Relaxed structures from a DFT study of these cases:
- a 2-atom W cluster on α-cristobalite SiO2(101) with 4.9 Cl per nm²
- a single W adatom on α-cristobalite SiO2(101) with 4.9 Cl per nm²
- a 3-atom W cluster on α-cristobalite SiO2(101) with 4.9 Cl per nm²
- a 4-atom W cluster on α-cristobalite SiO2(101) with 4.9 Cl per nm²
- a 5-atom W cluster on α-cristobalite SiO2(101) with 4.9 Cl per nm²
- a 6-atom W cluster on α-cristobalite SiO2(101) with 4.9 Cl per nm²

They can include metastable forms and reference structures, such as a clean host or a free molecule. Learned potentials proposed many of the starting structures, and made any amorphous part.

A slab (Cl8H8O56Si32W3), relaxed in PBEsol with the first 40 atoms held:
107
Lattice="12.8567 0 0 -2.0524 12.6918 0 0 0 27.2" pbc="T T F"
H 7.08 2.814 2
H 3.353 5.987 2
H -0.375 9.16 2
H 8.755 12.333 2
H 1.73 0.184 2.474
H 10.859 3.357 2.474
H 7.132 6.53 2.474
H 3.405 9.703 2.474
O 5.86 1.102 3.332
O 2.133 4.275 3.332
O 11.262 7.448 3.332
O 7.535 10.621 3.332
Si 6.589 2.542 3.355
Si 2.862 5.715 3.355
Si -0.866 8.888 3.355
Si 8.264 12.061 3.355
Si 2.254 0.294 3.843
O 9.267 0.518 3.774
Si 11.383 3.467 3.843
O 5.539 3.691 3.774
Si 7.656 6.64 3.843
O 1.812 6.864 3.774
Si 3.929 9.813 3.843
O 10.941 10.037 3.774
O 0 2.816 3.898
O 9.129 5.989 3.898
O 5.402 9.162 3.898
O 1.675 12.335 3.898
Si 5.232 0.017 4.345
O 2.383 1.84 4.29
Si 1.505 3.19 4.345
O 11.512 5.013 4.29
Si 10.634 6.363 4.345
O 7.785 8.186 4.29
Si 6.907 9.536 4.345
O 4.058 11.359 4.29
O 7.806 2.578 4.414
O 4.078 5.75 4.414
O 0.351 8.923 4.414
O 9.48 12.096 4.414
Si 9.106 1.717 4.859
O 10.414 2.675 4.883
Si 5.381 4.892 4.854
O 6.687 5.851 4.881
Si 1.652 8.064 4.856
O 2.958 9.023 4.882
Si 10.781 11.237 4.855
O -0.769 12.195 4.882
O 5.239 0.66 5.834
O 6.926 10.169 5.847
O 1.555 3.803 5.856
O 10.656 6.963 5.857
O 5.19 4.294 6.345
O 1.455 7.464 6.347
O 10.584 10.628 6.343
O 8.906 1.12 6.353
Si 4.773 0.359 7.352
O 0.317 2.079 7.376
Si 1.042 3.524 7.369
O 9.47 5.234 7.449
Si 10.18 6.689 7.383
O 5.732 8.429 7.385
Si 6.448 9.88 7.37
O 1.999 11.604 7.393
O 11.07 0.58 7.807
Si 9.586 1.228 7.827
O 3.723 1.492 7.843
O 7.316 3.771 7.843
Si 5.845 4.452 7.824
O -0.007 4.678 7.805
O 3.601 6.934 7.828
Si 2.124 7.603 7.821
O 9.122 7.832 7.828
O -0.128 10.096 7.828
Si -1.604 10.769 7.816
O 5.374 10.988 7.867
O -1.436 12.321 8.25
O 6.059 0.442 8.327
O 9.717 2.776 8.297
O 6.019 6 8.262
O 2.278 9.155 8.266
Si 12.548 0.952 8.352
O 2.256 3.564 8.448
Si 8.8 4.1 8.39
O 11.439 6.784 8.398
Si 5.084 7.315 8.362
O 7.71 9.951 8.383
Si 1.355 10.477 8.359
O 8.699 0.378 8.873
Si 3.581 2.736 8.871
O 4.85 3.715 8.855
Si -0.143 5.899 8.869
O 1.185 6.82 8.877
Si 8.981 9.072 8.869
O 10.311 9.992 8.873
Si 5.256 12.265 8.869
Cl 12.497 1.586 10.271
Cl 8.79 4.805 10.324
Cl 5.016 7.965 10.276
Cl 1.292 11.133 10.279
Cl 3.382 2.059 10.818
Cl -0.418 5.229 10.751
Cl 8.695 8.433 10.761
Cl 4.831 11.6 10.773
W 5.659 1.061 11.459
W 7.21 2.708 11.627
W 6.257 1.689 13.513

A slab (Cl8H8O56Si32W3), relaxed in rev-vdW-DF2 with the first 40 atoms held:
107
Lattice="12.8567 0 0 -2.0524 12.6918 0 0 0 27.2" pbc="T T F"
H 7.08 2.814 2
H 3.353 5.987 2
H -0.375 9.16 2
H 8.755 12.333 2
H 1.73 0.184 2.474
H 10.859 3.357 2.474
H 7.132 6.53 2.474
H 3.405 9.703 2.474
O 5.86 1.102 3.332
O 2.133 4.275 3.332
O 11.262 7.448 3.332
O 7.535 10.621 3.332
Si 6.589 2.542 3.355
Si 2.862 5.715 3.355
Si -0.866 8.888 3.355
Si 8.264 12.061 3.355
Si 2.254 0.294 3.843
O 9.267 0.518 3.774
Si 11.383 3.467 3.843
O 5.539 3.691 3.774
Si 7.656 6.64 3.843
O 1.812 6.864 3.774
Si 3.929 9.813 3.843
O 10.941 10.037 3.774
O 0 2.816 3.898
O 9.129 5.989 3.898
O 5.402 9.162 3.898
O 1.675 12.335 3.898
Si 5.232 0.017 4.345
O 2.383 1.84 4.29
Si 1.505 3.19 4.345
O 11.512 5.013 4.29
Si 10.634 6.363 4.345
O 7.785 8.186 4.29
Si 6.907 9.536 4.345
O 4.058 11.359 4.29
O 7.806 2.578 4.414
O 4.078 5.75 4.414
O 0.351 8.923 4.414
O 9.48 12.096 4.414
Si 9.104 1.714 4.865
O 10.416 2.673 4.892
Si 5.379 4.888 4.863
O 6.687 5.85 4.891
Si 1.65 8.061 4.861
O 2.96 9.022 4.892
Si 10.779 11.233 4.861
O -0.767 12.194 4.893
O 5.246 0.665 5.839
O 10.665 7 5.848
O 6.932 10.173 5.847
O 1.546 3.816 5.853
O 5.186 4.269 6.35
O 1.442 7.443 6.346
O 10.568 10.608 6.342
O 8.894 1.106 6.356
Si 4.757 0.37 7.354
O 0.313 2.079 7.383
Si 1.023 3.537 7.366
O 9.459 5.235 7.363
Si 10.162 6.703 7.364
O 5.72 8.428 7.388
Si 6.438 9.883 7.366
O 1.994 11.605 7.392
O 11.061 0.554 7.807
Si 9.583 1.227 7.829
O 3.69 1.499 7.831
Si 5.852 4.424 7.829
O -0.04 4.683 7.801
O 3.598 6.9 7.816
Si 2.123 7.583 7.818
O 9.088 7.832 7.825
O -0.127 10.067 7.806
Si -1.605 10.748 7.812
O 5.358 11.006 7.83
O 7.325 3.739 7.854
O 6.029 5.981 8.248
O 2.298 9.143 8.243
O -1.425 12.307 8.232
Si 12.546 0.933 8.347
O 9.74 2.782 8.278
Si 1.356 10.457 8.344
O 6.028 0.458 8.359
O 2.25 3.603 8.436
Si 8.823 4.115 8.352
O 11.406 6.786 8.409
Si 5.084 7.293 8.354
O 7.69 9.965 8.397
O 8.664 0.412 8.885
Si 3.555 2.745 8.867
O 4.862 3.683 8.872
Si -0.169 5.904 8.876
O 1.168 6.822 8.88
Si 8.961 9.073 8.878
O 10.306 9.98 8.877
Si 5.237 12.264 8.857
Cl 12.478 1.551 10.28
Cl 8.84 4.879 10.252
Cl 4.998 7.925 10.282
Cl 1.264 11.093 10.279
Cl 3.29 2.048 10.8
Cl -0.421 5.219 10.764
Cl 8.672 8.435 10.777
Cl 4.835 11.562 10.756
W 5.604 1.035 11.62
W 7.133 2.687 11.895
W 6.128 1.587 13.726

A slab (Cl8H8O56Si32W4), relaxed in r2SCAN+rVV10 with the first 40 atoms held:
108
Lattice="12.8567 0 0 -2.0524 12.6918 0 0 0 27.2" pbc="T T F"
H 7.08 2.814 2
H 3.353 5.987 2
H -0.375 9.16 2
H 8.755 12.333 2
H 1.73 0.184 2.474
H 10.859 3.357 2.474
H 7.132 6.53 2.474
H 3.405 9.703 2.474
O 5.86 1.102 3.332
O 2.133 4.275 3.332
O 11.262 7.448 3.332
O 7.535 10.621 3.332
Si 6.589 2.542 3.355
Si 2.862 5.715 3.355
Si -0.866 8.888 3.355
Si 8.264 12.061 3.355
Si 2.254 0.294 3.843
O 9.267 0.518 3.774
Si 11.383 3.467 3.843
O 5.539 3.691 3.774
Si 7.656 6.64 3.843
O 1.812 6.864 3.774
Si 3.929 9.813 3.843
O 10.941 10.037 3.774
O 0 2.816 3.898
O 9.129 5.989 3.898
O 5.402 9.162 3.898
O 1.675 12.335 3.898
Si 5.232 0.017 4.345
O 2.383 1.84 4.29
Si 1.505 3.19 4.345
O 11.512 5.013 4.29
Si 10.634 6.363 4.345
O 7.785 8.186 4.29
Si 6.907 9.536 4.345
O 4.058 11.359 4.29
O 7.806 2.578 4.414
O 4.078 5.75 4.414
O 0.351 8.923 4.414
O 9.48 12.096 4.414
Si 9.103 1.72 4.84
Si 1.649 8.065 4.841
Si 10.778 11.237 4.844
O 10.408 2.673 4.867
Si 5.379 4.891 4.851
O 6.68 5.85 4.864
O 2.952 9.02 4.865
O -0.776 12.194 4.866
O 5.25 0.651 5.835
O 1.52 3.819 5.831
O 10.679 7.002 5.833
O 6.932 10.158 5.836
O 8.888 1.121 6.32
O 5.22 4.288 6.339
O 1.446 7.454 6.317
O 10.585 10.628 6.323
Si 4.767 0.349 7.346
Si 1.028 3.539 7.34
O 9.47 5.241 7.298
Si 10.179 6.699 7.337
Si 6.447 9.867 7.347
O 0.333 2.085 7.39
O 5.732 8.421 7.379
O 2 11.595 7.35
O 11.053 0.589 7.733
Si 9.576 1.238 7.776
O 3.697 1.462 7.826
Si 5.848 4.427 7.83
O -0.024 4.671 7.794
O 3.587 6.938 7.78
Si 2.113 7.597 7.781
O 9.117 7.819 7.805
O -0.133 10.114 7.799
Si -1.612 10.763 7.793
O 5.387 10.998 7.797
O 7.337 3.797 7.867
O 9.727 2.788 8.215
O 5.971 5.979 8.246
O 2.264 9.147 8.201
O -1.475 12.315 8.222
Si 12.519 0.944 8.309
O 2.298 3.621 8.329
Si 8.849 4.126 8.281
Si 5.063 7.3 8.324
Si 1.357 10.471 8.31
O 6.028 0.405 8.351
O 11.41 6.744 8.381
O 7.707 9.936 8.351
O 8.654 0.432 8.813
Si 3.55 2.734 8.808
O 4.88 3.608 8.812
Si -0.152 5.897 8.844
O 1.161 6.826 8.821
Si 8.973 9.061 8.838
O 10.303 9.97 8.827
Si 5.258 12.245 8.818
Cl 9.036 4.985 10.147
Cl 12.363 1.562 10.226
Cl 4.958 7.975 10.232
Cl 1.323 11.122 10.223
Cl 3.026 2.047 10.679
Cl -0.354 5.227 10.731
Cl 8.671 8.424 10.722
Cl 5.02 11.546 10.712
W 6.899 1.655 11.9
W 7.437 3.905 11.914
W 5.508 5.1 12.221
W 4.983 2.859 12.278

A slab (Cl8H8O56Si32W4), relaxed in r2SCAN+rVV10 with the first 40 atoms held:
108
Lattice="12.8567 0 0 -2.0524 12.6918 0 0 0 27.2" pbc="T T F"
H 7.08 2.814 2
H 3.353 5.987 2
H -0.375 9.16 2
H 8.755 12.333 2
H 1.73 0.184 2.474
H 10.859 3.357 2.474
H 7.132 6.53 2.474
H 3.405 9.703 2.474
O 5.86 1.102 3.332
O 2.133 4.275 3.332
O 11.262 7.448 3.332
O 7.535 10.621 3.332
Si 6.589 2.542 3.355
Si 2.862 5.715 3.355
Si -0.866 8.888 3.355
Si 8.264 12.061 3.355
Si 2.254 0.294 3.843
O 9.267 0.518 3.774
Si 11.383 3.467 3.843
O 5.539 3.691 3.774
Si 7.656 6.64 3.843
O 1.812 6.864 3.774
Si 3.929 9.813 3.843
O 10.941 10.037 3.774
O 0 2.816 3.898
O 9.129 5.989 3.898
O 5.402 9.162 3.898
O 1.675 12.335 3.898
Si 5.232 0.017 4.345
O 2.383 1.84 4.29
Si 1.505 3.19 4.345
O 11.512 5.013 4.29
Si 10.634 6.363 4.345
O 7.785 8.186 4.29
Si 6.907 9.536 4.345
O 4.058 11.359 4.29
O 7.806 2.578 4.414
O 4.078 5.75 4.414
O 0.351 8.923 4.414
O 9.48 12.096 4.414
Si 9.107 1.722 4.838
Si 1.644 8.065 4.84
Si 10.78 11.237 4.825
O 10.41 2.677 4.865
Si 5.379 4.894 4.851
O 6.68 5.852 4.865
O 2.949 9.019 4.864
O -0.778 12.197 4.856
O 5.33 0.65 5.842
O 10.609 7.001 5.849
O 6.911 10.165 5.817
O 1.531 3.747 5.857
O 8.953 1.124 6.328
O 5.223 4.31 6.35
O 1.408 7.463 6.316
O 10.622 10.583 6.282
Si 4.855 0.417 7.368
Si 1.16 3.667 7.42
Si 10.301 6.92 7.447
Si 6.536 9.941 7.365
O 2.046 11.693 7.396
O 3.672 6.997 7.515
O 5.779 8.538 7.57
O 7.448 3.939 7.734
O 9.581 5.49 7.69
Si 2.21 7.65 7.707
O -0.054 10.154 7.729
Si -1.488 10.892 7.671
O 11.148 0.697 7.767
Si 9.669 1.356 7.759
O 3.826 1.582 7.794
O 0.362 2.322 7.799
Si 5.934 4.497 7.796
O 0.173 4.88 7.76
O 5.496 11.126 7.763
O -1.249 12.49 7.838
O 9.412 8.121 8.018
O 9.823 2.921 8.106
O 2.374 9.218 8.058
O 7.845 10.094 8.245
Si 12.641 0.939 8.323
O 2.504 3.774 8.307
O 5.975 6.037 8.261
O 11.68 7.009 8.287
Si 5.034 7.339 8.329
Si 1.429 10.496 8.267
O 6.089 0.447 8.436
Si 8.902 4.222 8.387
O 8.715 0.623 8.84
Si 3.7 2.821 8.825
Si 0.011 6.082 8.821
O 10.374 10.441 8.837
Si 5.389 12.339 8.797
O 5.081 3.643 8.87
O 1.377 6.931 8.887
Si 9.016 9.3 9.111
Cl 4.368 7.797 10.201
Cl 1.36 11.02 10.225
Cl 12.551 0.84 10.388
Cl 8.724 4.474 10.385
Cl 7.512 7.849 10.361
Cl 3.284 2.151 10.683
Cl -0.386 5.347 10.663
Cl 5.334 11.544 10.732
W 9.739 10.747 10.93
W 7.546 10.135 11.434
W 10.311 9.401 12.686
W 8.428 10.338 13.523

A slab (Cl8H8O56Si32W4), relaxed in r2SCAN+rVV10 with the first 40 atoms held:
108
Lattice="12.8567 0 0 -2.0524 12.6918 0 0 0 27.2" pbc="T T F"
H 7.08 2.814 2
H 3.353 5.987 2
H -0.375 9.16 2
H 8.755 12.333 2
H 1.73 0.184 2.474
H 10.859 3.357 2.474
H 7.132 6.53 2.474
H 3.405 9.703 2.474
O 5.86 1.102 3.332
O 2.133 4.275 3.332
O 11.262 7.448 3.332
O 7.535 10.621 3.332
Si 6.589 2.542 3.355
Si 2.862 5.715 3.355
Si -0.866 8.888 3.355
Si 8.264 12.061 3.355
Si 2.254 0.294 3.843
O 9.267 0.518 3.774
Si 11.383 3.467 3.843
O 5.539 3.691 3.774
Si 7.656 6.64 3.843
O 1.812 6.864 3.774
Si 3.929 9.813 3.843
O 10.941 10.037 3.774
O 0 2.816 3.898
O 9.129 5.989 3.898
O 5.402 9.162 3.898
O 1.675 12.335 3.898
Si 5.232 0.017 4.345
O 2.383 1.84 4.29
Si 1.505 3.19 4.345
O 11.512 5.013 4.29
Si 10.634 6.363 4.345
O 7.785 8.186 4.29
Si 6.907 9.536 4.345
O 4.058 11.359 4.29
O 7.806 2.578 4.414
O 4.078 5.75 4.414
O 0.351 8.923 4.414
O 9.48 12.096 4.414
Si 9.106 1.723 4.84
Si 5.381 4.894 4.848
Si 10.776 11.24 4.804
O -0.776 12.184 4.844
O 10.405 2.68 4.864
O 6.677 5.855 4.862
Si 1.655 8.07 4.85
O 2.949 9.037 4.863
O 5.282 0.676 5.817
O 10.603 7.027 5.837
O 6.946 10.222 5.796
O 1.466 3.634 5.9
O 10.623 10.524 6.233
O 5.234 4.314 6.348
O 8.964 1.151 6.352
O 1.554 7.502 6.359
Si 4.998 0.508 7.387
Si 10.332 6.932 7.444
Si 6.753 10.03 7.379
O 0.192 10.251 7.352
Si 1.159 3.546 7.494
Si -1.304 10.86 7.489
O 6.103 8.577 7.615
O 2.392 11.713 7.65
O 11.272 0.774 7.657
Si 9.805 1.397 7.712
O 7.493 3.909 7.68
O 9.622 5.492 7.666
O 3.841 7.157 7.687
O -1.173 12.447 7.685
Si 5.994 4.509 7.769
O 0.16 4.774 7.802
Si 2.31 7.66 7.786
O 3.93 1.596 7.878
O 5.667 11.14 7.875
O 0.502 2.211 8.09
O 9.42 8.094 8.081
O 8.151 10.29 8.126
O 6.389 0.702 8.204
O 9.854 2.939 8.151
O 6.142 6.059 8.176
O -1.097 7.003 8.21
Si 1.504 10.529 8.242
O 2.572 3.804 8.257
O 2.392 9.204 8.277
Si 8.921 4.242 8.368
Si 5.293 7.41 8.361
Si 12.71 0.762 8.537
Si 3.75 2.884 8.848
Si 0.045 6.033 8.796
O 10.819 10.18 8.763
Si 5.479 12.435 8.794
O 8.968 0.552 8.889
O 5.129 3.722 8.881
O 1.457 6.822 8.862
Si 9.294 9.458 9.054
Cl 0.913 11.049 10.155
Cl 8.665 4.577 10.346
Cl 5.098 7.874 10.319
W 8.454 12.176 10.399
W 10.766 11.698 10.529
Cl 3.313 2.255 10.715
Cl -0.421 5.422 10.662
Cl 5.055 11.915 10.703
W 8.872 10.033 11.493
W 9.641 12.196 12.571
Cl 7.92 8.53 12.923
Cl 12.414 0.176 14.653

A slab (Cl8H8O56Si32W4), relaxed in rev-vdW-DF2 with the first 40 atoms held:
108
Lattice="12.8567 0 0 -2.0524 12.6918 0 0 0 27.2" pbc="T T F"
H 7.08 2.814 2
H 3.353 5.987 2
H -0.375 9.16 2
H 8.755 12.333 2
H 1.73 0.184 2.474
H 10.859 3.357 2.474
H 7.132 6.53 2.474
H 3.405 9.703 2.474
O 5.86 1.102 3.332
O 2.133 4.275 3.332
O 11.262 7.448 3.332
O 7.535 10.621 3.332
Si 6.589 2.542 3.355
Si 2.862 5.715 3.355
Si -0.866 8.888 3.355
Si 8.264 12.061 3.355
Si 2.254 0.294 3.843
O 9.267 0.518 3.774
Si 11.383 3.467 3.843
O 5.539 3.691 3.774
Si 7.656 6.64 3.843
O 1.812 6.864 3.774
Si 3.929 9.813 3.843
O 10.941 10.037 3.774
O 0 2.816 3.898
O 9.129 5.989 3.898
O 5.402 9.162 3.898
O 1.675 12.335 3.898
Si 5.232 0.017 4.345
O 2.383 1.84 4.29
Si 1.505 3.19 4.345
O 11.512 5.013 4.29
Si 10.634 6.363 4.345
O 7.785 8.186 4.29
Si 6.907 9.536 4.345
O 4.058 11.359 4.29
O 7.806 2.578 4.414
O 4.078 5.75 4.414
O 0.351 8.923 4.414
O 9.48 12.096 4.414
Si 9.104 1.715 4.861
O 10.416 2.674 4.894
Si 5.379 4.887 4.868
O 6.688 5.849 4.891
Si 1.65 8.061 4.86
O 2.96 9.021 4.892
Si 10.779 11.233 4.863
O -0.768 12.195 4.892
O 5.264 0.649 5.85
O 1.517 3.823 5.845
O 10.675 7.016 5.841
O 6.933 10.168 5.846
O 8.878 1.112 6.35
O 1.436 7.437 6.341
O 10.571 10.614 6.348
O 5.202 4.273 6.363
O 9.45 5.248 7.309
Si 4.755 0.363 7.365
O 0.31 2.087 7.417
Si 1.005 3.551 7.36
Si 10.158 6.719 7.351
O 5.71 8.433 7.402
Si 6.425 9.891 7.364
O 1.975 11.606 7.386
O 11.044 0.554 7.785
Si 9.568 1.232 7.819
O 3.674 1.504 7.797
O -0.061 4.688 7.803
O 3.59 6.899 7.812
Si 2.116 7.585 7.812
O 9.077 7.838 7.817
O -0.136 10.075 7.827
Si -1.613 10.752 7.825
O 5.354 11.036 7.79
O 7.327 3.756 7.907
Si 5.843 4.425 7.858
O 2.294 9.146 8.226
O 9.75 2.793 8.255
Si 8.847 4.129 8.313
O 6.007 5.982 8.274
O -1.447 12.313 8.251
O 5.991 0.442 8.416
Si 12.518 0.935 8.357
O 2.268 3.651 8.38
O 11.385 6.78 8.416
Si 5.066 7.3 8.369
O 7.68 9.976 8.392
Si 1.354 10.46 8.353
Si 3.531 2.747 8.829
O 8.627 0.457 8.88
O 4.868 3.636 8.883
Si -0.177 5.91 8.879
O 1.154 6.832 8.873
Si 8.944 9.076 8.876
O 10.291 9.979 8.88
Si 5.226 12.253 8.87
Cl 9.001 5.003 10.191
Cl 12.376 1.543 10.29
Cl 4.958 7.941 10.29
Cl 1.301 11.082 10.286
Cl 3.059 1.996 10.7
Cl 4.978 11.483 10.739
Cl -0.395 5.225 10.771
Cl 8.637 8.429 10.769
W 7.495 3.819 12.018
W 7.014 1.577 12.34
W 5.034 2.742 12.411
W 5.652 4.925 12.846

A slab (Cl8H8O56Si32W4), relaxed in PBEsol with the first 40 atoms held:
108
Lattice="12.8567 0 0 -2.0524 12.6918 0 0 0 27.2" pbc="T T F"
H 7.08 2.814 2
H 3.353 5.987 2
H -0.375 9.16 2
H 8.755 12.333 2
H 1.73 0.184 2.474
H 10.859 3.357 2.474
H 7.132 6.53 2.474
H 3.405 9.703 2.474
O 5.86 1.102 3.332
O 2.133 4.275 3.332
O 11.262 7.448 3.332
O 7.535 10.621 3.332
Si 6.589 2.542 3.355
Si 2.862 5.715 3.355
Si -0.866 8.888 3.355
Si 8.264 12.061 3.355
Si 2.254 0.294 3.843
O 9.267 0.518 3.774
Si 11.383 3.467 3.843
O 5.539 3.691 3.774
Si 7.656 6.64 3.843
O 1.812 6.864 3.774
Si 3.929 9.813 3.843
O 10.941 10.037 3.774
O 0 2.816 3.898
O 9.129 5.989 3.898
O 5.402 9.162 3.898
O 1.675 12.335 3.898
Si 5.232 0.017 4.345
O 2.383 1.84 4.29
Si 1.505 3.19 4.345
O 11.512 5.013 4.29
Si 10.634 6.363 4.345
O 7.785 8.186 4.29
Si 6.907 9.536 4.345
O 4.058 11.359 4.29
O 7.806 2.578 4.414
O 4.078 5.75 4.414
O 0.351 8.923 4.414
O 9.48 12.096 4.414
Si 9.111 1.722 4.848
Si 10.783 11.235 4.839
O 10.416 2.679 4.882
Si 5.382 4.893 4.863
O 6.686 5.853 4.882
Si 1.647 8.064 4.852
O 2.956 9.021 4.881
O -0.773 12.2 4.874
O 6.9 10.163 5.827
O 5.329 0.637 5.858
O 1.522 3.723 5.876
O 10.605 7.001 5.86
O 8.953 1.129 6.347
O 1.408 7.467 6.338
O 10.627 10.58 6.304
O 5.222 4.312 6.371
Si 4.853 0.407 7.393
Si 1.157 3.658 7.449
Si 6.531 9.933 7.382
O 2.034 11.683 7.431
Si 10.297 6.919 7.466
O 3.675 6.973 7.551
O 5.77 8.528 7.594
O 9.575 5.484 7.704
Si 2.213 7.644 7.739
Si -1.491 10.89 7.707
O 11.148 0.683 7.801
Si 9.671 1.361 7.785
O 3.821 1.58 7.815
O 7.449 3.918 7.768
Si 5.935 4.494 7.826
O 0.166 4.881 7.775
O -0.059 10.132 7.782
O 5.482 11.117 7.791
O 0.355 2.324 7.875
O -1.231 12.493 7.875
O 9.4 8.114 8.058
O 2.388 9.213 8.109
O 9.84 2.925 8.156
O 2.506 3.782 8.338
O 5.997 6.035 8.308
O 11.679 7.016 8.312
O 7.846 10.096 8.257
Si 1.426 10.488 8.324
Si 12.639 0.925 8.378
Si 8.902 4.224 8.43
Si 5.035 7.331 8.377
O 6.081 0.445 8.479
Si 5.391 12.334 8.831
O 8.714 0.631 8.874
Si 3.699 2.816 8.859
O 5.085 3.642 8.913
Si 0.006 6.076 8.852
O 1.378 6.931 8.93
O 10.367 10.448 8.883
Si 8.993 9.291 9.164
Cl 4.373 7.78 10.253
Cl 1.372 11.009 10.285
Cl 12.536 0.785 10.448
Cl 8.728 4.501 10.427
Cl 7.495 7.886 10.401
Cl 3.284 2.151 10.723
Cl -0.392 5.349 10.699
Cl 5.386 11.572 10.8
W 9.682 10.797 10.936
W 7.476 10.174 11.416
W 10.233 9.485 12.728
W 8.331 10.431 13.512

A slab (Cl8H8O56Si32W4), relaxed in rev-vdW-DF2 with the first 40 atoms held:
108
Lattice="12.8567 0 0 -2.0524 12.6918 0 0 0 27.2" pbc="T T F"
H 7.08 2.814 2
H 3.353 5.987 2
H -0.375 9.16 2
H 8.755 12.333 2
H 1.73 0.184 2.474
H 10.859 3.357 2.474
H 7.132 6.53 2.474
H 3.405 9.703 2.474
O 5.86 1.102 3.332
O 2.133 4.275 3.332
O 11.262 7.448 3.332
O 7.535 10.621 3.332
Si 6.589 2.542 3.355
Si 2.862 5.715 3.355
Si -0.866 8.888 3.355
Si 8.264 12.061 3.355
Si 2.254 0.294 3.843
O 9.267 0.518 3.774
Si 11.383 3.467 3.843
O 5.539 3.691 3.774
Si 7.656 6.64 3.843
O 1.812 6.864 3.774
Si 3.929 9.813 3.843
O 10.941 10.037 3.774
O 0 2.816 3.898
O 9.129 5.989 3.898
O 5.402 9.162 3.898
O 1.675 12.335 3.898
Si 5.232 0.017 4.345
O 2.383 1.84 4.29
Si 1.505 3.19 4.345
O 11.512 5.013 4.29
Si 10.634 6.363 4.345
O 7.785 8.186 4.29
Si 6.907 9.536 4.345
O 4.058 11.359 4.29
O 7.806 2.578 4.414
O 4.078 5.75 4.414
O 0.351 8.923 4.414
O 9.48 12.096 4.414
Si 10.781 11.233 4.845
Si 9.108 1.718 4.855
O 10.417 2.678 4.891
Si 5.38 4.889 4.869
O 6.687 5.853 4.892
Si 1.645 8.061 4.857
O 2.957 9.019 4.889
O -0.771 12.199 4.882
O 6.914 10.162 5.834
O 5.327 0.655 5.854
O 1.534 3.76 5.866
O 10.611 7.005 5.861
O 8.938 1.106 6.349
O 1.397 7.447 6.337
O 10.617 10.572 6.31
O 5.212 4.29 6.371
Si 4.837 0.418 7.386
Si 1.136 3.671 7.431
Si 6.518 9.933 7.387
O 2.035 11.679 7.412
Si 10.273 6.913 7.462
O 3.666 6.94 7.551
O 5.765 8.516 7.585
O 9.56 5.467 7.691
Si 2.207 7.626 7.738
Si -1.486 10.872 7.712
O 11.147 0.638 7.782
Si 9.671 1.328 7.785
O 3.787 1.58 7.809
O 0.336 2.313 7.79
O 7.445 3.874 7.766
Si 5.934 4.468 7.826
O 0.129 4.885 7.767
O -0.053 10.11 7.771
O 5.451 11.115 7.781
O -1.221 12.477 7.89
O 9.348 8.109 8.018
O 9.856 2.898 8.142
O 2.405 9.201 8.091
O 6.011 6.018 8.292
O 11.639 7.021 8.344
O 7.808 10.107 8.311
Si 1.438 10.476 8.307
Si 12.64 0.925 8.353
O 2.471 3.787 8.352
Si 8.905 4.192 8.42
Si 5.036 7.309 8.366
O 6.066 0.462 8.477
Si 5.366 12.328 8.833
O 8.711 0.605 8.883
Si 3.669 2.815 8.864
O 5.064 3.634 8.918
Si -0.021 6.075 8.86
O 1.358 6.925 8.931
O 10.37 10.424 8.888
Si 8.99 9.278 9.158
Cl 4.367 7.757 10.251
Cl 1.382 11 10.277
Cl 12.529 0.868 10.428
Cl 8.732 4.458 10.427
Cl 7.502 7.82 10.457
Cl 3.255 2.133 10.731
Cl -0.404 5.315 10.707
Cl 5.314 11.541 10.791
W 9.72 10.716 10.994
W 7.507 10.115 11.506
W 10.301 9.367 12.764
W 8.407 10.331 13.599
